Relaxed structures from a DFT study of interstitial Cu at the threading mixed (a+c) dislocation in GaN (P63mc)

They can include metastable forms and reference structures, such as a clean host or a free molecule. Learned potentials proposed many of the starting structures, and made any amorphous part.

The host after the guest has left (336 Ga and 336 N atoms), relaxed in r2SCAN:
672
Lattice="19.2073 -19.3712 2.4399 18.9034 19.3712 -3.2153 0 0 10.3674" pbc="T T T"
N 21.717 9.214 -1.768
N 16.966 12.007 -1.832
N 23.351 11.991 -1.78
N 20.188 11.981 -1.735
N 15.592 14.866 -1.717
N 18.809 14.76 -1.617
N 21.964 14.758 -1.613
Ga 28.035 7.456 -1.505
Ga 13.674 10.189 -1.544
Ga 26.449 10.166 -1.367
N 20.676 17.539 -1.397
N 17.528 17.584 -1.378
Ga 16.894 10.126 -1.262
Ga 15.345 12.962 -1.266
Ga 24.912 7.423 -1.199
Ga 23.303 10.157 -1.17
Ga 24.947 12.917 -1.174
Ga 26.619 4.711 -1.129
Ga 18.545 7.356 -1.139
Ga 21.755 7.39 -1.083
Ga 20.12 10.131 -1.135
Ga 18.594 12.892 -1.091
Ga 21.791 12.904 -1.068
Ga 20.327 4.618 -0.92
Ga 23.502 4.652 -0.944
Ga 17.296 15.704 -0.915
Ga 20.421 15.674 -0.899
Ga 28.619 2.053 -0.778
Ga 25.441 1.927 -0.709
Ga 19.146 18.462 -0.664
Ga 35.346 0.968 -0.594
Ga 32.173 1.218 -0.596
Ga 19.128 1.832 -0.638
Ga 22.285 1.872 -0.649
Ga 24.173 -0.882 -0.364
Ga 27.286 -0.769 -0.406
N 32.61 4.825 -0.372
N 7.081 4.636 -0.28
Ga 12.85 0.545 -0.133
Ga 34.174 3.772 -0.095
N 10.36 4.577 -0.114
N 8.851 7.381 -0.072
Ga 9.889 0.847 0.032
Ga 6.745 0.916 0.048
Ga 3.583 0.922 0.07
N 10.496 10.176 0.083
N 12.121 7.323 0.214
Ga 16.772 -3.794 0.304
Ga 5.449 3.696 0.269
Ga 8.661 3.669 0.332
N 29.533 4.834 0.264
N 13.732 4.409 0.408
Ga 7.206 6.464 0.449
N 27.97 7.484 0.436
N 13.732 10.184 0.422
Ga 11.933 3.583 0.557
Ga 10.43 6.419 0.633
N 15.332 7.289 0.591
N 26.404 10.189 0.577
Ga 31.192 -6.356 0.675
N 12.2 -4.77 0.723
Ga 31.201 4.217 0.667
N 24.891 7.418 0.747
N 16.926 10.128 0.703
N 15.394 12.993 0.698
Ga 15.388 -6.583 0.827
N 26.593 4.693 0.814
N 18.567 7.334 0.824
Ga 12.083 9.22 0.849
N 20.123 10.134 0.822
N 23.283 10.166 0.78
N 24.902 12.949 0.774
N 10.642 -7.436 0.885
N 17.124 4.51 0.919
Ga 29.595 6.64 0.89
N 21.76 7.376 0.871
N 18.593 12.919 0.868
N 21.765 12.929 0.885
N 20.358 4.584 1.04
N 23.518 4.627 1.007
Ga 13.676 6.3 1.016
Ga 13.642 12.122 1.03
N 17.238 15.737 1.037
Ga 13.84 -9.265 1.072
N 33.621 -1.562 1.069
Ga 28.014 9.288 1.066
N 20.379 15.712 1.054
N 7.556 -7.387 1.241
Ga 13.839 -4.053 1.181
N 25.501 1.892 1.25
N 28.727 2.014 1.185
Ga 15.272 9.189 1.189
Ga 12.273 -6.579 1.333
N 9.233 -4.665 1.27
N 30.623 -1.384 1.3
N 16.004 1.646 1.339
N 19.161 1.786 1.321
N 22.328 1.839 1.308
Ga 26.498 6.538 1.317
Ga 24.879 9.251 1.347
N 19.093 18.506 1.287
N 35.381 1.073 1.365
N 32.173 1.299 1.367
Ga 28.189 3.847 1.4
Ga 16.949 6.407 1.401
Ga 18.511 9.203 1.413
Ga 16.937 11.983 1.378
Ga 10.69 -9.235 1.502
N 6.18 -4.608 1.506
Ga 30.931 -3.395 1.477
N 27.35 -0.783 1.542
Ga 20.185 6.454 1.547
Ga 23.366 6.483 1.519
Ga 21.719 9.225 1.463
Ga 20.171 11.973 1.492
Ga 23.35 11.991 1.454
N 11.206 -1.983 1.561
N 21.062 -0.959 1.637
N 24.221 -0.914 1.591
Ga 15.586 3.523 1.569
Ga 18.776 14.74 1.623
Ga 21.943 14.744 1.621
Ga 15.565 14.781 1.556
Ga 33.648 -3.349 1.675
N 8.073 -1.848 1.689
N 14.757 -1.363 1.693
N 17.889 -1.051 1.706
Ga 18.799 3.658 1.733
Ga 25.126 3.744 1.676
Ga 9.166 -6.501 1.784
Ga 10.834 -3.818 1.85
N 29.069 -3.495 1.798
N 4.923 -1.83 1.776
Ga 35.258 -0.793 1.822
N 12.832 0.575 1.797
Ga 21.988 3.702 1.758
N 34.125 3.846 1.841
Ga 20.645 17.516 1.835
N 22.975 -3.706 1.904
N 26.138 -3.666 1.92
Ga 17.489 17.544 1.851
N 19.841 -3.745 1.996
Ga 32.17 -0.567 1.954
N 3.61 0.948 2.025
N 6.769 0.943 2.002
N 9.904 0.887 1.983
Ga 23.965 0.958 2.02
Ga 27.168 1.08 1.978
N 23.07 -14.729 2.13
N 24.781 -6.467 2.126
Ga 7.781 -3.705 2.142
Ga 17.66 0.838 2.089
Ga 20.796 0.916 2.058
N 19.902 -14.722 2.206
N 24.817 -11.981 2.244
N 23.25 -9.234 2.241
N 21.597 -6.49 2.162
N 16.754 -3.878 2.24
Ga 14.653 0.585 2.238
Ga 30.495 1.931 2.17
Ga 33.854 1.992 2.166
N 5.472 3.722 2.227
N 21.622 -11.985 2.268
N 20.079 -9.251 2.349
N 26.463 -9.222 2.292
N 28.008 -6.432 2.26
Ga 4.66 -3.689 2.272
Ga 22.693 -1.835 2.349
Ga 25.853 -1.782 2.317
Ga 28.928 -1.653 2.275
N 8.69 3.703 2.294
N 16.781 -14.663 2.406
N 18.469 -11.972 2.436
N 18.459 -6.536 2.357
Ga 19.537 -1.878 2.418
Ga 12.877 -1.39 2.4
Ga 9.715 -0.997 2.387
N 7.228 6.487 2.408
Ga 16.382 -2.031 2.52
Ga 3.383 -0.918 2.514
Ga 6.541 -0.925 2.462
N 11.964 3.603 2.514
N 31.047 3.809 2.486
Ga 19.624 -18.449 2.557
N 16.933 -9.252 2.614
N 31.317 -6.397 2.586
Ga 24.601 -4.592 2.616
N 10.465 6.435 2.6
Ga 21.481 -15.684 2.739
Ga 21.452 -4.625 2.66
Ga 27.825 -4.558 2.717
Ga 11.567 1.709 2.712
Ga 8.395 1.824 2.728
Ga 5.227 1.855 2.723
N 15.345 -11.921 2.755
Ga 23.213 -7.379 2.813
N 15.332 -6.557 2.765
Ga 18.367 -4.682 2.841
Ga 2.066 1.853 2.757
N 29.542 6.549 2.828
N 12.126 9.2 2.826
Ga 18.344 -15.676 2.859
Ga 20.06 -12.92 2.947
Ga 23.218 -12.912 2.852
Ga 21.684 -10.158 2.928
Ga 24.857 -10.137 2.894
Ga 20.071 -7.413 2.933
Ga 26.412 -7.352 2.853
Ga 7.104 4.616 2.942
Ga 32.693 4.68 2.897
Ga 28.073 -10.124 3.02
N 13.785 -9.235 3.012
N 13.721 -3.775 2.999
N 13.739 6.302 2.995
N 27.97 9.247 3.006
N 13.769 12.062 3.033
Ga 18.544 -10.165 3.115
Ga 29.712 -7.264 3.092
Ga 10.364 4.54 3.098
Ga 8.849 7.382 3.144
Ga 16.939 -12.887 3.187
N 12.206 -11.887 3.209
Ga 16.96 -7.436 3.227
N 15.322 9.171 3.163
N 12.211 -6.524 3.273
Ga 15.309 -4.718 3.321
N 28.102 3.743 3.346
N 26.449 6.486 3.261
N 24.856 9.23 3.293
Ga 10.497 10.201 3.283
N 16.985 11.992 3.347
Ga 15.415 -10.13 3.449
N 10.634 -9.203 3.443
N 16.982 6.382 3.367
Ga 12.082 7.31 3.423
N 18.535 9.194 3.375
N 21.718 9.214 3.416
N 20.191 11.982 3.449
N 23.351 11.993 3.404
N 33.407 -3.374 3.48
N 15.539 3.524 3.512
Ga 29.668 4.781 3.544
N 20.182 6.428 3.504
N 23.339 6.449 3.47
N 15.591 14.837 3.499
Ga 13.851 -12.762 3.605
N 25.068 3.685 3.623
Ga 13.763 4.428 3.641
Ga 13.692 10.174 3.62
N 18.788 14.767 3.581
N 21.957 14.761 3.574
Ga 13.836 -7.439 3.668
N 9.107 -6.46 3.727
N 18.765 3.624 3.692
N 21.944 3.657 3.712
Ga 28.033 7.46 3.684
N 10.738 -3.735 3.784
N 35.198 -0.748 3.767
Ga 15.299 7.299 3.801
Ga 26.45 10.167 3.818
N 20.664 17.539 3.79
N 17.498 17.576 3.807
Ga 12.265 -10.094 3.872
N 32.137 -0.538 3.873
N 27.082 0.99 3.929
Ga 16.903 10.118 3.923
Ga 15.372 12.94 3.917
Ga 12.35 -4.723 3.97
N 17.614 0.793 4.039
N 20.744 0.864 4.012
N 23.9 0.9 3.976
N 30.316 1.385 3.99
Ga 18.548 7.353 4.045
Ga 24.911 7.425 3.986
Ga 20.122 10.132 4.049
Ga 23.304 10.158 4.014
Ga 24.947 12.917 4.01
Ga 10.709 -7.411 4.13
N 7.714 -3.655 4.087
N 33.854 2.096 4.115
Ga 17.08 4.561 4.133
Ga 26.614 4.715 4.06
Ga 21.756 7.389 4.101
Ga 18.596 12.895 4.091
Ga 21.791 12.906 4.116
N 4.607 -3.647 4.223
N 28.981 -1.725 4.203
N 14.616 0.553 4.171
Ga 23.503 4.65 4.241
N 22.65 -1.889 4.302
N 25.825 -1.839 4.27
Ga 33.562 -1.66 4.338
N 12.825 -1.321 4.335
N 9.656 -0.946 4.346
Ga 20.329 4.616 4.264
Ga 17.219 15.696 4.264
Ga 20.403 15.673 4.285
N 19.489 -1.936 4.372
N 6.482 -0.878 4.417
Ga 28.585 2.073 4.41
N 19.649 -18.409 4.514
Ga 7.58 -7.382 4.483
Ga 9.263 -4.688 4.515
N 16.381 -2.112 4.47
N 3.329 -0.875 4.467
Ga 19.132 1.829 4.545
Ga 22.291 1.868 4.533
Ga 25.446 1.916 4.475
Ga 19.121 18.455 4.516
N 21.418 -4.666 4.61
N 24.621 -4.623 4.571
Ga 35.383 1.006 4.612
Ga 32.24 1.25 4.648
Ga 15.982 1.723 4.561
N 21.496 -15.656 4.692
Ga 6.173 -4.621 4.744
N 27.967 -4.549 4.691
Ga 30.344 -0.541 4.653
N 11.505 1.79 4.669
N 2.018 1.894 4.709
N 5.183 1.893 4.677
N 8.355 1.87 4.684
N 18.345 -15.629 4.808
N 23.224 -12.893 4.806
N 23.199 -7.391 4.768
N 26.431 -7.352 4.816
N 18.294 -4.743 4.785
Ga 11.154 -2.068 4.795
Ga 24.206 -0.89 4.822
Ga 27.356 -0.81 4.786
N 32.551 4.762 4.825
N 20.047 -12.9 4.896
N 21.667 -10.154 4.878
N 24.864 -10.129 4.85
N 20.026 -7.435 4.88
Ga 8.041 -1.879 4.917
Ga 14.731 -1.279 4.931
Ga 17.872 -0.989 4.929
Ga 21.043 -0.924 4.863
N 7.082 4.636 4.903
N 28.102 -10.114 4.986
Ga 4.894 -1.851 5.007
N 16.896 -12.871 5.129
N 18.503 -10.168 5.059
N 29.755 -7.277 5.083
Ga 22.988 -3.679 5.129
Ga 26.209 -3.635 5.119
Ga 12.852 0.544 5.05
Ga 34.173 3.785 5.101
N 10.36 4.576 5.069
N 8.853 7.379 5.109
N 16.887 -7.474 5.169
Ga 19.842 -3.708 5.229
Ga 9.891 0.847 5.216
Ga 6.747 0.916 5.232
Ga 18.124 -17.485 5.28
N 15.191 -4.812 5.257
Ga 3.589 0.923 5.255
N 10.505 10.167 5.252
Ga 23.11 -14.75 5.36
Ga 19.959 -14.749 5.441
N 15.347 -10.166 5.39
Ga 21.607 -6.465 5.394
Ga 24.789 -6.438 5.353
Ga 29.633 -3.673 5.439
N 12.121 7.319 5.398
N 13.752 -12.858 5.546
Ga 21.656 -11.991 5.501
Ga 24.833 -11.981 5.47
Ga 23.264 -9.219 5.47
Ga 26.465 -9.201 5.515
Ga 28.039 -6.415 5.466
Ga 16.781 -3.795 5.487
Ga 5.45 3.696 5.453
Ga 8.662 3.668 5.515
N 29.56 4.789 5.474
Ga 16.854 -14.714 5.644
Ga 20.108 -9.241 5.585
N 13.76 -7.48 5.608
Ga 18.483 -6.51 5.598
N 13.733 4.407 5.592
Ga 7.205 6.463 5.631
N 27.98 7.468 5.621
N 13.732 10.166 5.597
Ga 18.518 -11.99 5.675
Ga 11.934 3.581 5.74
N 12.2 -10.136 5.811
Ga 10.43 6.415 5.818
N 15.334 7.285 5.775
N 26.408 10.183 5.762
Ga 16.976 -9.267 5.858
Ga 31.362 -6.301 5.932
N 12.202 -4.77 5.907
Ga 31.184 4.046 5.937
N 24.894 7.415 5.932
N 16.925 10.126 5.889
N 15.391 12.97 5.884
Ga 15.397 -11.974 6.004
Ga 15.391 -6.583 6.011
N 31.477 -4.337 5.963
N 26.599 4.683 6.003
N 18.568 7.334 6.008
Ga 12.082 9.208 6.038
N 20.123 10.135 6.006
N 23.284 10.166 5.963
N 24.903 12.948 5.958
N 10.644 -7.436 6.069
N 17.123 4.509 6.103
Ga 29.604 6.606 6.077
N 21.761 7.376 6.055
N 18.59 12.917 6.051
N 21.764 12.929 6.069
N 20.357 4.584 6.224
N 23.518 4.625 6.191
Ga 13.676 6.297 6.2
Ga 28.018 9.276 6.249
N 17.175 15.73 6.221
N 20.358 15.71 6.239
Ga 13.841 -9.265 6.257
N 33.55 -1.638 6.274
Ga 13.698 12.044 6.268
N 7.556 -7.387 6.425
Ga 13.842 -4.052 6.364
N 25.478 1.882 6.433
N 28.646 1.99 6.353
Ga 15.277 9.179 6.376
Ga 12.271 -11.924 6.453
Ga 12.275 -6.579 6.518
N 9.233 -4.666 6.454
Ga 33.206 -3.544 6.515
N 16.002 1.646 6.523
N 19.158 1.786 6.504
N 22.319 1.838 6.491
Ga 26.501 6.53 6.501
Ga 24.881 9.249 6.531
N 19.077 18.499 6.469
N 30.309 -0.581 6.589
N 35.37 1.046 6.568
N 32.23 1.325 6.569
Ga 28.19 3.821 6.605
Ga 16.95 6.405 6.585
Ga 18.511 9.203 6.597
Ga 21.719 9.226 6.647
Ga 16.941 11.985 6.567
Ga 23.35 11.991 6.638
Ga 10.691 -9.235 6.687
N 6.178 -4.608 6.691
N 11.205 -1.983 6.744
N 27.318 -0.831 6.73
Ga 20.186 6.454 6.731
Ga 23.367 6.482 6.703
Ga 20.17 11.975 6.675
Ga 15.462 14.809 6.656
N 21.056 -0.959 6.819
N 24.208 -0.919 6.776
Ga 15.584 3.523 6.751
Ga 18.741 14.742 6.789
Ga 21.931 14.746 6.802
N 8.071 -1.848 6.873
N 14.755 -1.364 6.876
N 17.887 -1.051 6.89
Ga 18.798 3.658 6.917
Ga 21.986 3.702 6.942
Ga 25.124 3.738 6.859
Ga 9.167 -6.501 6.968
Ga 10.835 -3.819 7.034
N 4.919 -1.83 6.961
Ga 35.19 -0.846 6.999
N 12.831 0.574 6.98
N 34.139 3.86 7.032
Ga 17.471 17.535 7.026
Ga 20.635 17.515 7.014
N 22.975 -3.709 7.082
N 26.128 -3.674 7.066
Ga 32.136 -0.625 7.093
N 18.079 -17.434 7.232
N 19.841 -3.746 7.178
N 3.608 0.945 7.209
N 6.768 0.942 7.186
N 9.904 0.886 7.167
Ga 20.789 0.915 7.241
Ga 23.948 0.953 7.204
Ga 27.123 1.041 7.153
Ga 30.334 1.376 7.22
N 23.072 -14.728 7.313
N 21.599 -6.491 7.345
N 24.785 -6.472 7.311
Ga 7.779 -3.705 7.326
N 29.291 -3.56 7.338
Ga 17.657 0.838 7.272
N 19.906 -14.715 7.39
N 24.818 -11.982 7.426
N 23.251 -9.235 7.423
N 28.019 -6.456 7.424
N 16.754 -3.879 7.423
Ga 28.956 -1.666 7.425
Ga 14.652 0.584 7.423
Ga 33.849 2.007 7.364
N 5.47 3.718 7.41
N 21.623 -11.984 7.451
N 20.078 -9.251 7.532
N 26.464 -9.226 7.474
N 18.457 -6.539 7.541
Ga 4.655 -3.689 7.457
Ga 22.681 -1.839 7.529
Ga 25.831 -1.797 7.497
N 8.69 3.701 7.478
N 16.778 -14.657 7.587
N 18.465 -11.971 7.619
Ga 19.532 -1.88 7.6
Ga 12.876 -1.39 7.583
Ga 9.714 -0.997 7.571
Ga 6.538 -0.926 7.646
N 7.221 6.477 7.591
Ga 19.636 -18.444 7.744
Ga 16.38 -2.032 7.704
Ga 3.374 -0.92 7.697
N 11.964 3.602 7.697
N 16.925 -9.26 7.799
Ga 21.449 -4.627 7.841
Ga 24.587 -4.598 7.789
Ga 27.737 -4.568 7.818
N 31.072 3.765 7.761
N 10.463 6.432 7.784
Ga 21.483 -15.681 7.923
N 15.324 -11.943 7.943
N 15.33 -6.56 7.949
N 31.33 -6.414 7.912
Ga 11.567 1.708 7.895
Ga 2.06 1.848 7.94
Ga 8.394 1.822 7.912
Ga 5.225 1.852 7.907
Ga 18.349 -15.663 8.046
Ga 23.217 -12.912 8.035
Ga 23.212 -7.382 7.997
Ga 26.41 -7.359 8.038
Ga 18.366 -4.684 8.024
N 29.541 6.549 8.012
N 12.112 9.206 8.012
Ga 20.06 -12.916 8.131
Ga 21.684 -10.157 8.111
Ga 24.856 -10.14 8.076
Ga 20.07 -7.414 8.117
Ga 7.101 4.61 8.126
Ga 32.679 4.701 8.064
Ga 28.072 -10.132 8.198
N 13.78 -9.241 8.196
Ga 31.256 -4.445 8.241
N 13.721 -3.776 8.182
N 13.736 6.304 8.178
N 27.969 9.246 8.188
N 13.731 12.089 8.221
Ga 18.542 -10.164 8.299
Ga 29.655 -7.32 8.288
Ga 10.364 4.538 8.282
Ga 8.84 7.368 8.329
N 15.309 9.183 8.348
Ga 16.935 -12.885 8.372
N 12.198 -11.897 8.39
Ga 16.957 -7.441 8.411
N 26.45 6.483 8.445
N 12.211 -6.526 8.456
Ga 15.308 -4.72 8.504
N 33.145 -3.538 8.505
N 28.104 3.724 8.545
N 24.856 9.229 8.477
Ga 10.457 10.17 8.483
Ga 15.405 -10.144 8.632
N 10.635 -9.207 8.627
N 16.978 6.386 8.551
Ga 12.08 7.311 8.608
N 18.529 9.2 8.559
N 15.537 3.526 8.695
Ga 29.684 4.756 8.689
N 20.179 6.43 8.688
N 23.338 6.45 8.653
Ga 13.821 -12.808 8.786
N 25.065 3.688 8.805
Ga 13.762 4.43 8.826
Ga 13.835 -7.443 8.852
N 9.107 -6.462 8.91
N 35.146 -0.815 8.944
N 18.762 3.627 8.875
N 21.941 3.66 8.896
N 10.737 -3.736 8.968
N 32.139 -0.616 9.02
Ga 15.295 7.305 8.986
Ga 12.263 -10.105 9.058
N 27.073 1.004 9.116
Ga 12.35 -4.725 9.153
N 17.611 0.795 9.222
N 20.738 0.867 9.195
N 23.893 0.907 9.161
N 30.278 1.232 9.173
Ga 10.709 -7.414 9.314
N 7.711 -3.656 9.271
N 33.819 2.074 9.317
Ga 17.078 4.564 9.316
N 4.601 -3.648 9.407
N 28.867 -1.709 9.376
N 14.614 0.554 9.355
N 22.624 -1.887 9.484
N 25.777 -1.842 9.459
Ga 33.513 -1.794 9.464
N 12.823 -1.321 9.518
N 9.654 -0.946 9.529
N 19.477 -1.935 9.555
N 3.322 -0.877 9.65
N 6.479 -0.879 9.601
N 19.646 -18.415 9.699
Ga 7.581 -7.385 9.667
Ga 9.262 -4.689 9.698
N 24.515 -4.64 9.746
N 16.376 -2.112 9.653
Ga 15.979 1.725 9.744
N 21.379 -4.672 9.791
N 27.604 -4.657 9.762
Ga 30.39 -0.716 9.831
N 21.494 -15.661 9.876
Ga 6.169 -4.622 9.927
N 11.503 1.79 9.853
N 2.009 1.89 9.893
N 5.179 1.892 9.861
N 8.353 1.869 9.868
N 18.344 -15.637 9.994
N 23.219 -12.9 9.989
N 24.849 -10.145 10.033
N 23.173 -7.405 9.95
N 26.379 -7.388 9.999
N 18.28 -4.744 9.967
Ga 11.153 -2.068 9.979
Ga 21.027 -0.919 10.048
N 20.046 -12.904 10.08
N 21.66 -10.161 10.061
N 20.016 -7.438 10.064
Ga 8.04 -1.88 10.1
Ga 14.727 -1.278 10.115
Ga 17.864 -0.987 10.112
N 18.502 -10.168 10.243
N 28.08 -10.14 10.163
N 29.628 -7.347 10.248
N 30.845 -4.478 10.229
Ga 29.036 -3.528 10.178
Ga 4.89 -1.851 10.189
N 16.902 -12.866 10.313
Ga 22.93 -3.678 10.317
Ga 26.047 -3.647 10.33
N 16.884 -7.473 10.352
N 15.185 -4.812 10.441
Ga 19.82 -3.707 10.414
Ga 18.112 -17.499 10.464
Ga 23.107 -14.756 10.543
Ga 24.754 -6.45 10.535
Ga 19.958 -14.755 10.625
N 15.35 -10.159 10.572
Ga 21.592 -6.467 10.578
N 13.761 -12.835 10.723
Ga 21.653 -11.996 10.685
Ga 24.827 -11.991 10.654
Ga 23.255 -9.228 10.655
Ga 26.446 -9.222 10.698
Ga 27.951 -6.427 10.663
Ga 16.86 -14.709 10.831
Ga 20.105 -9.243 10.769
N 13.758 -7.479 10.792
Ga 18.477 -6.509 10.782
Ga 18.521 -11.989 10.859
N 12.199 -10.135 10.997
Ga 16.977 -9.264 11.04
Ga 15.401 -11.966 11.18
Ga 12.271 -11.926 11.633
N 18.054 -17.455 12.416
